Relaxed structures from a DFT study of an adlayer of CH3O on Mo/N-terminated β-Mo2N(001)

They can include metastable forms and reference structures, such as a clean host or a free molecule. Learned potentials proposed many of the starting structures, and made any amorphous part.

A slab (C3H9Mo72N36O3), relaxed in rev-vdW-DF2 with the first 72 atoms held:
123
Lattice="12.0037 0 0 -3.0009 9.0027 0 0 0 27.5" pbc="T T F"
Mo 1.511 1.5 6
Mo 7.512 1.5 6
Mo -1.49 4.501 6
Mo 4.511 4.501 6
Mo 1.51 7.502 6
Mo 7.512 7.502 6
N 0.01 0 6.094
N 6.012 0 6.094
N 3.011 3.001 6.094
N 9.013 3.001 6.094
N 0.01 6.002 6.094
N 6.012 6.002 6.094
Mo 4.511 1.5 6.189
Mo 10.513 1.5 6.189
Mo 1.511 4.501 6.189
Mo 7.512 4.501 6.189
Mo -1.49 7.502 6.189
Mo 4.511 7.502 6.189
Mo 3.011 0 7.997
Mo 9.013 0 7.997
Mo 0.01 3.001 7.997
Mo 6.012 3.001 7.997
Mo 3.011 6.002 7.997
Mo 9.013 6.002 7.997
N 1.511 1.5 8.091
N 7.512 1.5 8.091
N -1.49 4.501 8.091
N 4.511 4.501 8.091
N 1.51 7.502 8.091
N 7.512 7.502 8.091
Mo 0.01 0 8.185
Mo 6.012 0 8.185
Mo 3.011 3.001 8.185
Mo 9.013 3.001 8.185
Mo 0.01 6.002 8.185
Mo 6.012 6.002 8.185
Mo 4.511 1.5 9.993
Mo 10.513 1.5 9.993
Mo 1.511 4.501 9.993
Mo 7.512 4.501 9.993
Mo -1.49 7.502 9.993
Mo 4.511 7.502 9.993
N 3.011 0 10.088
N 9.013 0 10.088
N 0.01 3.001 10.088
N 6.012 3.001 10.088
N 3.011 6.002 10.088
N 9.013 6.002 10.088
Mo 1.511 1.5 10.182
Mo 7.512 1.5 10.182
Mo -1.49 4.501 10.182
Mo 4.511 4.501 10.182
Mo 1.51 7.502 10.182
Mo 7.512 7.502 10.182
Mo 0.01 0 11.99
Mo 6.012 0 11.99
Mo 3.011 3.001 11.99
Mo 9.013 3.001 11.99
Mo 0.01 6.002 11.99
Mo 6.012 6.002 11.99
N 4.511 1.5 12.084
N 10.513 1.5 12.084
N 1.511 4.501 12.084
N 7.512 4.501 12.084
N -1.49 7.502 12.084
N 4.511 7.502 12.084
Mo 3.011 0 12.178
Mo 9.013 0 12.178
Mo 0.01 3.001 12.178
Mo 6.012 3.001 12.178
Mo 3.011 6.002 12.178
Mo 9.013 6.002 12.178
N 3.004 2.988 14.041
N 6.017 0.003 14.073
N 9.018 3.01 14.055
Mo -1.497 4.493 14.061
Mo 4.498 4.515 14.095
N 0.017 6.006 14.056
N 6.004 6.011 14.056
N 9.002 8.996 14.068
Mo 1.487 1.507 14.169
Mo 4.496 1.456 14.237
Mo 7.511 1.517 14.177
Mo 10.504 1.468 14.249
Mo 7.535 4.482 14.235
Mo 1.458 7.503 14.184
Mo 7.438 7.529 14.207
Mo 1.519 4.47 14.25
Mo -1.49 7.468 14.263
Mo 4.496 7.467 14.26
Mo 9.036 6.017 15.947
Mo 3.024 -0.001 16.004
Mo 3.064 2.87 16.026
Mo 0.085 3.13 15.996
Mo 6.051 3.136 16.01
Mo 3.032 6.05 15.954
Mo 9.059 0.071 16.073
Mo 9.007 2.777 16.11
N 10.403 4.481 16.138
Mo 0.087 5.889 16.108
Mo 6.117 5.884 16.1
Mo -2.922 8.932 16.056
Mo 2.972 8.946 16.062
N 4.41 4.524 16.207
N 7.359 1.454 16.291
N 1.496 1.481 16.35
N 1.463 7.483 16.372
N 7.515 7.501 16.37
O 9.454 1.479 17.725
O 0.384 4.476 17.712
O 6.642 4.454 17.651
H 11.399 0.961 18.329
H 2.401 4.727 18.254
C 10.476 1.465 18.703
C 1.405 4.472 18.688
C 6.056 4.416 18.949
H 4.953 4.468 18.896
H 10.755 2.493 18.99
H 1.486 3.474 19.153
H 6.344 3.477 19.452
H 1.179 5.218 19.47
H 6.424 5.271 19.543
H 10.126 0.912 19.591

A slab (C5H15Mo72N36O5), relaxed in rev-vdW-DF2 with the first 72 atoms held:
133
Lattice="12.0037 0 0 -3.0009 9.0027 0 0 0 27.5" pbc="T T F"
Mo 1.511 1.5 6
Mo 7.512 1.5 6
Mo -1.49 4.501 6
Mo 4.511 4.501 6
Mo 1.51 7.502 6
Mo 7.512 7.502 6
N 0.01 0 6.094
N 6.012 0 6.094
N 3.011 3.001 6.094
N 9.013 3.001 6.094
N 0.01 6.002 6.094
N 6.012 6.002 6.094
Mo 4.511 1.5 6.189
Mo 10.513 1.5 6.189
Mo 1.511 4.501 6.189
Mo 7.512 4.501 6.189
Mo -1.49 7.502 6.189
Mo 4.511 7.502 6.189
Mo 3.011 0 7.997
Mo 9.013 0 7.997
Mo 0.01 3.001 7.997
Mo 6.012 3.001 7.997
Mo 3.011 6.002 7.997
Mo 9.013 6.002 7.997
N 1.511 1.5 8.091
N 7.512 1.5 8.091
N -1.49 4.501 8.091
N 4.511 4.501 8.091
N 1.51 7.502 8.091
N 7.512 7.502 8.091
Mo 0.01 0 8.185
Mo 6.012 0 8.185
Mo 3.011 3.001 8.185
Mo 9.013 3.001 8.185
Mo 0.01 6.002 8.185
Mo 6.012 6.002 8.185
Mo 4.511 1.5 9.993
Mo 10.513 1.5 9.993
Mo 1.511 4.501 9.993
Mo 7.512 4.501 9.993
Mo -1.49 7.502 9.993
Mo 4.511 7.502 9.993
N 3.011 0 10.088
N 9.013 0 10.088
N 0.01 3.001 10.088
N 6.012 3.001 10.088
N 3.011 6.002 10.088
N 9.013 6.002 10.088
Mo 1.511 1.5 10.182
Mo 7.512 1.5 10.182
Mo -1.49 4.501 10.182
Mo 4.511 4.501 10.182
Mo 1.51 7.502 10.182
Mo 7.512 7.502 10.182
Mo 0.01 0 11.99
Mo 6.012 0 11.99
Mo 3.011 3.001 11.99
Mo 9.013 3.001 11.99
Mo 0.01 6.002 11.99
Mo 6.012 6.002 11.99
N 4.511 1.5 12.084
N 10.513 1.5 12.084
N 1.511 4.501 12.084
N 7.512 4.501 12.084
N -1.49 7.502 12.084
N 4.511 7.502 12.084
Mo 3.011 0 12.178
Mo 9.013 0 12.178
Mo 0.01 3.001 12.178
Mo 6.012 3.001 12.178
Mo 3.011 6.002 12.178
Mo 9.013 6.002 12.178
N 6.014 0.006 14.05
N 3.007 3.003 14.043
N 0.015 6.008 14.049
Mo 1.494 1.513 14.134
N 9.02 3.004 14.056
Mo 4.465 4.503 14.15
Mo 10.5 4.499 14.08
N 6.001 5.999 14.053
N 9.004 8.994 14.054
Mo 4.502 1.441 14.238
Mo 7.498 1.494 14.166
Mo 10.495 1.452 14.239
Mo 1.506 4.446 14.25
Mo 7.521 4.455 14.228
Mo -1.512 7.443 14.24
Mo 4.499 7.445 14.249
Mo 1.455 7.511 14.159
Mo 7.45 7.507 14.185
Mo 9.04 6.025 15.944
Mo 3.028 0.088 16.044
Mo 9.081 0.075 16.02
Mo 0.054 3.138 15.989
Mo 6.082 3.117 15.978
Mo 3.066 6.092 16.017
Mo -2.944 8.877 16.034
Mo 3.074 2.785 16.095
Mo 8.999 2.764 16.105
Mo 0.031 5.842 16.098
Mo 6.143 5.843 16.089
Mo 3.042 8.787 16.099
N 1.374 1.494 16.243
N 10.358 4.462 16.175
N 7.361 1.42 16.271
N 4.425 4.487 16.264
N 1.369 7.461 16.255
N 7.495 7.475 16.368
O 6.751 4.441 17.625
O 3.43 1.441 17.72
O 9.443 1.451 17.722
O 0.375 4.451 17.711
O 3.411 7.507 17.743
H 11.421 1.007 18.289
H 2.381 4.539 18.333
H 5.413 1.553 18.403
H 5.402 7.376 18.397
C 10.47 1.428 18.693
C 1.351 4.412 18.734
C 4.382 1.355 18.765
C 4.374 7.567 18.776
H 5.152 4.431 18.984
C 6.258 4.423 18.958
H 10.69 2.449 19.05
H 4.357 0.346 19.209
H 4.37 8.568 19.243
H 1.307 3.44 19.258
H 10.158 0.798 19.545
H 4.141 2.098 19.546
H 6.618 3.513 19.47
H 1.164 5.225 19.457
H 6.633 5.306 19.506
H 4.139 6.81 19.545

A slab (C5H15Mo72N36O5), relaxed in rev-vdW-DF2 with the first 72 atoms held:
133
Lattice="12.0037 0 0 -3.0009 9.0027 0 0 0 27.5" pbc="T T F"
Mo 1.511 1.5 6
Mo 7.512 1.5 6
Mo -1.49 4.501 6
Mo 4.511 4.501 6
Mo 1.51 7.502 6
Mo 7.512 7.502 6
N 0.01 0 6.094
N 6.012 0 6.094
N 3.011 3.001 6.094
N 9.013 3.001 6.094
N 0.01 6.002 6.094
N 6.012 6.002 6.094
Mo 4.511 1.5 6.189
Mo 10.513 1.5 6.189
Mo 1.511 4.501 6.189
Mo 7.512 4.501 6.189
Mo -1.49 7.502 6.189
Mo 4.511 7.502 6.189
Mo 3.011 0 7.997
Mo 9.013 0 7.997
Mo 0.01 3.001 7.997
Mo 6.012 3.001 7.997
Mo 3.011 6.002 7.997
Mo 9.013 6.002 7.997
N 1.511 1.5 8.091
N 7.512 1.5 8.091
N -1.49 4.501 8.091
N 4.511 4.501 8.091
N 1.51 7.502 8.091
N 7.512 7.502 8.091
Mo 0.01 0 8.185
Mo 6.012 0 8.185
Mo 3.011 3.001 8.185
Mo 9.013 3.001 8.185
Mo 0.01 6.002 8.185
Mo 6.012 6.002 8.185
Mo 4.511 1.5 9.993
Mo 10.513 1.5 9.993
Mo 1.511 4.501 9.993
Mo 7.512 4.501 9.993
Mo -1.49 7.502 9.993
Mo 4.511 7.502 9.993
N 3.011 0 10.088
N 9.013 0 10.088
N 0.01 3.001 10.088
N 6.012 3.001 10.088
N 3.011 6.002 10.088
N 9.013 6.002 10.088
Mo 1.511 1.5 10.182
Mo 7.512 1.5 10.182
Mo -1.49 4.501 10.182
Mo 4.511 4.501 10.182
Mo 1.51 7.502 10.182
Mo 7.512 7.502 10.182
Mo 0.01 0 11.99
Mo 6.012 0 11.99
Mo 3.011 3.001 11.99
Mo 9.013 3.001 11.99
Mo 0.01 6.002 11.99
Mo 6.012 6.002 11.99
N 4.511 1.5 12.084
N 10.513 1.5 12.084
N 1.511 4.501 12.084
N 7.512 4.501 12.084
N -1.49 7.502 12.084
N 4.511 7.502 12.084
Mo 3.011 0 12.178
Mo 9.013 0 12.178
Mo 0.01 3.001 12.178
Mo 6.012 3.001 12.178
Mo 3.011 6.002 12.178
Mo 9.013 6.002 12.178
N 0.004 0.001 14.049
N 0.011 6.005 14.043
N 6.006 6.005 14.039
N 6.014 0.007 14.051
N 3.002 2.993 14.058
N 9.012 3.007 14.052
Mo 4.495 4.517 14.147
Mo 1.494 7.496 14.092
Mo 7.477 7.495 14.107
Mo 4.49 1.444 14.239
Mo 10.495 1.443 14.246
Mo 1.444 1.501 14.195
Mo 7.458 1.511 14.159
Mo 1.492 4.446 14.236
Mo 7.512 4.455 14.242
Mo 10.488 4.5 14.16
Mo 4.501 7.447 14.242
Mo -1.491 7.452 14.242
Mo 3.044 0.031 15.949
Mo 9.066 0.094 16.006
Mo 3.063 2.873 16.037
Mo 0.078 3.08 16.029
Mo 3.054 6.136 15.993
Mo 9.077 6.123 16.002
Mo 9.055 2.787 16.101
Mo 6.033 3.087 16.052
Mo 0.03 5.768 16.089
Mo 6.057 5.78 16.091
Mo 3.023 8.843 16.1
Mo -2.88 8.86 16.096
N 1.359 7.464 16.191
N 7.414 7.487 16.194
N 7.374 1.463 16.253
N 10.372 4.439 16.26
N 4.371 4.485 16.26
N 1.49 1.477 16.377
O 9.426 1.455 17.725
O 0.435 4.461 17.729
O 6.449 4.484 17.721
O 3.39 7.449 17.709
O 9.447 7.539 17.72
H 2.441 4.15 18.283
H 8.456 4.534 18.347
H 5.405 7.497 18.307
H -0.582 8.001 18.297
H 11.427 1.487 18.372
C 1.452 4.436 18.71
C 4.377 7.404 18.721
C -1.535 7.58 18.697
C 10.388 1.441 18.763
C 7.423 4.481 18.75
H -1.319 6.563 19.07
H 1.571 5.433 19.168
H 7.328 3.558 19.346
H 4.313 6.445 19.264
H 10.283 0.514 19.354
H 10.234 2.312 19.425
H 7.271 5.356 19.408
H 4.22 8.236 19.43
H 1.193 3.701 19.493
H -1.854 8.216 19.542

A slab (C5H15Mo72N36O5), relaxed in rev-vdW-DF2 with the first 72 atoms held:
133
Lattice="12.0037 0 0 -3.0009 9.0027 0 0 0 27.5" pbc="T T F"
Mo 1.511 1.5 6
Mo 7.512 1.5 6
Mo -1.49 4.501 6
Mo 4.511 4.501 6
Mo 1.51 7.502 6
Mo 7.512 7.502 6
N 0.01 0 6.094
N 6.012 0 6.094
N 3.011 3.001 6.094
N 9.013 3.001 6.094
N 0.01 6.002 6.094
N 6.012 6.002 6.094
Mo 4.511 1.5 6.189
Mo 10.513 1.5 6.189
Mo 1.511 4.501 6.189
Mo 7.512 4.501 6.189
Mo -1.49 7.502 6.189
Mo 4.511 7.502 6.189
Mo 3.011 0 7.997
Mo 9.013 0 7.997
Mo 0.01 3.001 7.997
Mo 6.012 3.001 7.997
Mo 3.011 6.002 7.997
Mo 9.013 6.002 7.997
N 1.511 1.5 8.091
N 7.512 1.5 8.091
N -1.49 4.501 8.091
N 4.511 4.501 8.091
N 1.51 7.502 8.091
N 7.512 7.502 8.091
Mo 0.01 0 8.185
Mo 6.012 0 8.185
Mo 3.011 3.001 8.185
Mo 9.013 3.001 8.185
Mo 0.01 6.002 8.185
Mo 6.012 6.002 8.185
Mo 4.511 1.5 9.993
Mo 10.513 1.5 9.993
Mo 1.511 4.501 9.993
Mo 7.512 4.501 9.993
Mo -1.49 7.502 9.993
Mo 4.511 7.502 9.993
N 3.011 0 10.088
N 9.013 0 10.088
N 0.01 3.001 10.088
N 6.012 3.001 10.088
N 3.011 6.002 10.088
N 9.013 6.002 10.088
Mo 1.511 1.5 10.182
Mo 7.512 1.5 10.182
Mo -1.49 4.501 10.182
Mo 4.511 4.501 10.182
Mo 1.51 7.502 10.182
Mo 7.512 7.502 10.182
Mo 0.01 0 11.99
Mo 6.012 0 11.99
Mo 3.011 3.001 11.99
Mo 9.013 3.001 11.99
Mo 0.01 6.002 11.99
Mo 6.012 6.002 11.99
N 4.511 1.5 12.084
N 10.513 1.5 12.084
N 1.511 4.501 12.084
N 7.512 4.501 12.084
N -1.49 7.502 12.084
N 4.511 7.502 12.084
Mo 3.011 0 12.178
Mo 9.013 0 12.178
Mo 0.01 3.001 12.178
Mo 6.012 3.001 12.178
Mo 3.011 6.002 12.178
Mo 9.013 6.002 12.178
N 0.015 0.014 14.046
N 9.016 2.998 14.043
N 6.006 0.004 14.053
N 3.016 3.006 14.06
Mo -1.473 4.486 14.136
N 0.013 6.006 14.116
N 6.017 6.014 14.058
Mo 7.495 7.49 14.059
Mo 1.495 1.466 14.181
Mo 4.453 1.451 14.24
Mo 7.516 1.479 14.152
Mo 10.467 1.508 14.245
Mo 1.497 4.482 14.248
Mo 4.528 4.506 14.159
Mo 7.482 4.507 14.222
Mo -1.524 7.519 14.225
Mo 1.494 7.471 14.177
Mo 4.472 7.489 14.248
Mo 9.112 6.099 15.921
Mo 3.052 0.016 15.998
Mo 5.903 0.015 16.042
Mo 9.138 0.049 15.983
Mo 3.023 2.887 16.043
Mo 6.099 3.035 16.006
Mo 0.093 3.128 15.99
Mo 3.083 6.09 16.018
Mo 11.874 0.094 16.095
Mo 8.765 3.019 16.082
Mo 5.789 5.982 16.111
N 7.495 7.397 16.146
N 10.344 4.354 16.212
Mo -0.18 5.86 16.191
N 7.456 1.357 16.289
N 1.479 1.462 16.35
N 4.438 4.369 16.271
N 1.428 7.441 16.328
O -1.7 6.612 17.637
O 10.541 0.397 17.707
O 7.392 3.653 17.654
O 0.366 4.388 17.719
O 4.479 6.42 17.732
H 2.393 4.203 18.256
H 10.38 2.377 18.397
H 3.911 8.337 18.373
C 1.382 4.368 18.697
C 4.48 7.44 18.71
C 10.542 1.343 18.762
H 10.096 4.925 18.866
C -1.921 6.029 18.915
H 5.51 7.768 18.939
H 7.271 2.009 18.954
C 7.269 3.115 18.965
H 1.414 5.332 19.236
H 11.512 1.316 19.289
H 9.103 6.363 19.298
H 6.322 3.461 19.414
H 1.186 3.557 19.422
H 9.741 1.095 19.481
H 8.109 3.467 19.591
H -1.132 6.358 19.614
H 4 7.066 19.633

A slab (C5H15Mo72N36O5), relaxed in rev-vdW-DF2 with the first 72 atoms held:
133
Lattice="12.0037 0 0 -3.0009 9.0027 0 0 0 27.5" pbc="T T F"
Mo 1.511 1.5 6
Mo 7.512 1.5 6
Mo -1.49 4.501 6
Mo 4.511 4.501 6
Mo 1.51 7.502 6
Mo 7.512 7.502 6
N 0.01 0 6.094
N 6.012 0 6.094
N 3.011 3.001 6.094
N 9.013 3.001 6.094
N 0.01 6.002 6.094
N 6.012 6.002 6.094
Mo 4.511 1.5 6.189
Mo 10.513 1.5 6.189
Mo 1.511 4.501 6.189
Mo 7.512 4.501 6.189
Mo -1.49 7.502 6.189
Mo 4.511 7.502 6.189
Mo 3.011 0 7.997
Mo 9.013 0 7.997
Mo 0.01 3.001 7.997
Mo 6.012 3.001 7.997
Mo 3.011 6.002 7.997
Mo 9.013 6.002 7.997
N 1.511 1.5 8.091
N 7.512 1.5 8.091
N -1.49 4.501 8.091
N 4.511 4.501 8.091
N 1.51 7.502 8.091
N 7.512 7.502 8.091
Mo 0.01 0 8.185
Mo 6.012 0 8.185
Mo 3.011 3.001 8.185
Mo 9.013 3.001 8.185
Mo 0.01 6.002 8.185
Mo 6.012 6.002 8.185
Mo 4.511 1.5 9.993
Mo 10.513 1.5 9.993
Mo 1.511 4.501 9.993
Mo 7.512 4.501 9.993
Mo -1.49 7.502 9.993
Mo 4.511 7.502 9.993
N 3.011 0 10.088
N 9.013 0 10.088
N 0.01 3.001 10.088
N 6.012 3.001 10.088
N 3.011 6.002 10.088
N 9.013 6.002 10.088
Mo 1.511 1.5 10.182
Mo 7.512 1.5 10.182
Mo -1.49 4.501 10.182
Mo 4.511 4.501 10.182
Mo 1.51 7.502 10.182
Mo 7.512 7.502 10.182
Mo 0.01 0 11.99
Mo 6.012 0 11.99
Mo 3.011 3.001 11.99
Mo 9.013 3.001 11.99
Mo 0.01 6.002 11.99
Mo 6.012 6.002 11.99
N 4.511 1.5 12.084
N 10.513 1.5 12.084
N 1.511 4.501 12.084
N 7.512 4.501 12.084
N -1.49 7.502 12.084
N 4.511 7.502 12.084
Mo 3.011 0 12.178
Mo 9.013 0 12.178
Mo 0.01 3.001 12.178
Mo 6.012 3.001 12.178
Mo 3.011 6.002 12.178
Mo 9.013 6.002 12.178
N 6.009 0 14.044
N 0.007 6.005 14.04
N 6.007 5.997 14.043
N 0.009 0.005 14.052
Mo 1.457 1.512 14.147
N 3.011 3.004 14.055
N 9.009 2.996 14.062
Mo 1.477 7.493 14.097
Mo 7.502 7.495 14.104
Mo 4.49 1.435 14.245
Mo 7.451 1.495 14.189
Mo 10.492 1.453 14.243
Mo 7.495 4.443 14.225
Mo -1.504 4.523 14.156
Mo 1.517 4.458 14.25
Mo 4.475 4.501 14.178
Mo -1.502 7.445 14.241
Mo 4.516 7.452 14.246
Mo 9.047 0.035 15.949
Mo 3.063 0.093 15.998
Mo 9.047 2.878 16.043
Mo 6.09 3.088 16.017
Mo 3.077 6.12 16.011
Mo 9.052 6.134 16.008
Mo 3.071 2.795 16.104
Mo 0.033 3.085 16.053
Mo 0.053 5.775 16.093
Mo 6.067 5.776 16.079
Mo 9.024 8.841 16.099
Mo 3.119 8.862 16.094
N 1.379 1.472 16.237
N 1.411 7.484 16.179
N 7.364 7.47 16.21
N 4.396 4.452 16.302
N 10.365 4.479 16.27
N 7.488 1.473 16.374
O 3.415 1.417 17.719
O 6.724 4.433 17.65
O 0.444 4.484 17.725
O 9.415 7.453 17.703
O 3.405 7.58 17.739
H -0.573 7.481 18.305
H 5.418 7.675 18.348
H 5.39 1.542 18.421
H 2.449 4.502 18.354
C -1.603 7.409 18.719
C 4.357 1.336 18.771
C 1.413 4.489 18.757
C 4.383 7.667 18.757
H 5.119 4.44 19.003
C 6.226 4.437 18.98
H 4.339 0.324 19.212
H -1.685 6.459 19.274
H 4.24 8.595 19.339
H 1.294 3.586 19.38
H 1.283 5.386 19.387
H 4.291 6.804 19.438
H -1.75 8.254 19.413
H 6.586 3.539 19.512
H 6.595 5.332 19.51
H 4.102 2.073 19.554

A slab (C6H18Mo72N36O6), relaxed in rev-vdW-DF2 with the first 72 atoms held:
138
Lattice="12.0037 0 0 -3.0009 9.0027 0 0 0 27.5" pbc="T T F"
Mo 1.511 1.5 6
Mo 7.512 1.5 6
Mo -1.49 4.501 6
Mo 4.511 4.501 6
Mo 1.51 7.502 6
Mo 7.512 7.502 6
N 0.01 0 6.094
N 6.012 0 6.094
N 3.011 3.001 6.094
N 9.013 3.001 6.094
N 0.01 6.002 6.094
N 6.012 6.002 6.094
Mo 4.511 1.5 6.189
Mo 10.513 1.5 6.189
Mo 1.511 4.501 6.189
Mo 7.512 4.501 6.189
Mo -1.49 7.502 6.189
Mo 4.511 7.502 6.189
Mo 3.011 0 7.997
Mo 9.013 0 7.997
Mo 0.01 3.001 7.997
Mo 6.012 3.001 7.997
Mo 3.011 6.002 7.997
Mo 9.013 6.002 7.997
N 1.511 1.5 8.091
N 7.512 1.5 8.091
N -1.49 4.501 8.091
N 4.511 4.501 8.091
N 1.51 7.502 8.091
N 7.512 7.502 8.091
Mo 0.01 0 8.185
Mo 6.012 0 8.185
Mo 3.011 3.001 8.185
Mo 9.013 3.001 8.185
Mo 0.01 6.002 8.185
Mo 6.012 6.002 8.185
Mo 4.511 1.5 9.993
Mo 10.513 1.5 9.993
Mo 1.511 4.501 9.993
Mo 7.512 4.501 9.993
Mo -1.49 7.502 9.993
Mo 4.511 7.502 9.993
N 3.011 0 10.088
N 9.013 0 10.088
N 0.01 3.001 10.088
N 6.012 3.001 10.088
N 3.011 6.002 10.088
N 9.013 6.002 10.088
Mo 1.511 1.5 10.182
Mo 7.512 1.5 10.182
Mo -1.49 4.501 10.182
Mo 4.511 4.501 10.182
Mo 1.51 7.502 10.182
Mo 7.512 7.502 10.182
Mo 0.01 0 11.99
Mo 6.012 0 11.99
Mo 3.011 3.001 11.99
Mo 9.013 3.001 11.99
Mo 0.01 6.002 11.99
Mo 6.012 6.002 11.99
N 4.511 1.5 12.084
N 10.513 1.5 12.084
N 1.511 4.501 12.084
N 7.512 4.501 12.084
N -1.49 7.502 12.084
N 4.511 7.502 12.084
Mo 3.011 0 12.178
Mo 9.013 0 12.178
Mo 0.01 3.001 12.178
Mo 6.012 3.001 12.178
Mo 3.011 6.002 12.178
Mo 9.013 6.002 12.178
N 0.007 0.002 14.044
N 6.009 0.002 14.044
N 3.008 3.003 14.044
N 9.01 3.003 14.044
N 0.008 6.004 14.044
N 6.009 6.004 14.044
Mo 1.473 1.498 14.141
Mo 7.475 1.498 14.142
Mo 4.474 4.5 14.141
Mo 10.476 4.5 14.142
Mo 1.473 7.501 14.141
Mo 7.475 7.501 14.142
Mo 4.495 1.437 14.239
Mo 10.497 1.437 14.239
Mo 1.494 4.438 14.239
Mo 7.496 4.438 14.239
Mo -1.506 7.439 14.239
Mo 4.495 7.439 14.239
Mo 3.062 0.099 16.003
Mo 9.063 0.1 16.003
Mo 0.061 3.1 16.003
Mo 6.062 3.1 16.003
Mo 3.061 6.101 16.003
Mo 9.063 6.101 16.003
Mo 3.053 2.789 16.091
Mo 9.055 2.789 16.091
Mo 0.052 5.789 16.091
Mo 6.055 5.79 16.091
Mo 3.054 8.791 16.091
Mo 9.055 8.79 16.091
N 1.373 1.456 16.241
N 7.375 1.456 16.242
N 4.375 4.457 16.241
N 10.376 4.457 16.243
N 1.373 7.458 16.241
N 7.375 7.458 16.242
O 3.428 1.475 17.721
O 9.431 1.473 17.721
O 0.428 4.474 17.721
O 6.429 4.474 17.721
O 3.428 7.475 17.721
O 9.43 7.475 17.721
H 5.44 1.494 18.339
H 11.442 1.499 18.34
H 2.441 4.5 18.335
H 8.443 4.493 18.333
H -0.561 7.494 18.336
H 5.439 7.499 18.342
C 4.406 1.469 18.745
C 10.408 1.466 18.746
C 1.408 4.465 18.744
C 7.41 4.465 18.743
C -1.594 7.466 18.744
C 4.405 7.467 18.747
H 1.306 3.545 19.346
H 7.305 3.548 19.348
H 10.303 0.549 19.351
H 4.298 0.555 19.355
H 10.273 2.348 19.397
H 4.276 2.355 19.392
H 1.273 5.345 19.398
H 7.281 5.348 19.394
H -1.7 6.549 19.35
H 4.299 6.55 19.352
H -1.725 8.349 19.395
H 4.269 8.349 19.398

A slab (C6H18Mo72N36O6), relaxed in rev-vdW-DF2 with the first 72 atoms held:
138
Lattice="12.0037 0 0 -3.0009 9.0027 0 0 0 27.5" pbc="T T F"
Mo 1.511 1.5 6
Mo 7.512 1.5 6
Mo -1.49 4.501 6
Mo 4.511 4.501 6
Mo 1.51 7.502 6
Mo 7.512 7.502 6
N 0.01 0 6.094
N 6.012 0 6.094
N 3.011 3.001 6.094
N 9.013 3.001 6.094
N 0.01 6.002 6.094
N 6.012 6.002 6.094
Mo 4.511 1.5 6.189
Mo 10.513 1.5 6.189
Mo 1.511 4.501 6.189
Mo 7.512 4.501 6.189
Mo -1.49 7.502 6.189
Mo 4.511 7.502 6.189
Mo 3.011 0 7.997
Mo 9.013 0 7.997
Mo 0.01 3.001 7.997
Mo 6.012 3.001 7.997
Mo 3.011 6.002 7.997
Mo 9.013 6.002 7.997
N 1.511 1.5 8.091
N 7.512 1.5 8.091
N -1.49 4.501 8.091
N 4.511 4.501 8.091
N 1.51 7.502 8.091
N 7.512 7.502 8.091
Mo 0.01 0 8.185
Mo 6.012 0 8.185
Mo 3.011 3.001 8.185
Mo 9.013 3.001 8.185
Mo 0.01 6.002 8.185
Mo 6.012 6.002 8.185
Mo 4.511 1.5 9.993
Mo 10.513 1.5 9.993
Mo 1.511 4.501 9.993
Mo 7.512 4.501 9.993
Mo -1.49 7.502 9.993
Mo 4.511 7.502 9.993
N 3.011 0 10.088
N 9.013 0 10.088
N 0.01 3.001 10.088
N 6.012 3.001 10.088
N 3.011 6.002 10.088
N 9.013 6.002 10.088
Mo 1.511 1.5 10.182
Mo 7.512 1.5 10.182
Mo -1.49 4.501 10.182
Mo 4.511 4.501 10.182
Mo 1.51 7.502 10.182
Mo 7.512 7.502 10.182
Mo 0.01 0 11.99
Mo 6.012 0 11.99
Mo 3.011 3.001 11.99
Mo 9.013 3.001 11.99
Mo 0.01 6.002 11.99
Mo 6.012 6.002 11.99
N 4.511 1.5 12.084
N 10.513 1.5 12.084
N 1.511 4.501 12.084
N 7.512 4.501 12.084
N -1.49 7.502 12.084
N 4.511 7.502 12.084
Mo 3.011 0 12.178
Mo 9.013 0 12.178
Mo 0.01 3.001 12.178
Mo 6.012 3.001 12.178
Mo 3.011 6.002 12.178
Mo 9.013 6.002 12.178
N 6.009 0.004 14.04
N 3.013 2.997 14.046
N 6.014 6.013 14.05
N 0.012 0.009 14.051
N 9.017 2.998 14.057
Mo 4.531 4.507 14.144
N 0.019 6.007 14.132
Mo 1.508 7.478 14.091
Mo 7.492 7.487 14.063
Mo 1.487 1.451 14.194
Mo 4.442 1.459 14.231
Mo 7.507 1.451 14.166
Mo 10.455 1.501 14.245
Mo -1.466 4.492 14.171
Mo 7.47 4.495 14.219
Mo -1.538 7.496 14.225
Mo 1.507 4.491 14.258
Mo 4.461 7.5 14.255
Mo 9.1 6.097 15.928
Mo 3.121 0.042 16.005
Mo 9.131 0.056 15.991
Mo 2.969 2.963 16.021
Mo 6.106 3.047 15.958
Mo 0.082 3.119 16.004
Mo 3.081 6.065 15.996
Mo 5.814 0.056 16.085
Mo 11.87 0.101 16.103
Mo 8.756 3.004 16.086
Mo 5.787 5.984 16.107
N 7.485 7.403 16.15
Mo -0.227 5.809 16.195
N 1.44 7.356 16.189
N 7.441 1.348 16.302
N 10.3 4.327 16.258
N 4.448 4.367 16.262
N 1.489 1.47 16.363
O 7.35 3.673 17.634
O -1.71 6.625 17.638
O 10.542 0.4 17.716
O 4.427 0.535 17.703
O 0.342 4.362 17.741
O 4.559 6.397 17.748
H 2.374 4.325 18.292
H 10.378 2.371 18.43
H 4.377 8.378 18.417
C 1.349 4.345 18.729
C 10.532 1.332 18.783
C 4.681 7.371 18.77
H 1.394 7.746 18.796
H 7.18 2.002 18.894
C 7.178 3.109 18.929
H 10.063 4.959 18.892
C -1.945 6.063 18.924
C 1.316 8.841 18.937
H 5.728 7.435 19.116
H 11.494 1.296 19.323
H 9.079 6.411 19.297
H 3.341 0.063 19.402
H 6.216 3.446 19.351
H 1.228 3.453 19.371
H 1.278 5.25 19.361
H 9.72 1.074 19.487
H 5.12 0.165 19.623
H 7.995 3.445 19.593
H -1.158 6.397 19.623
H 4.036 7.09 19.622
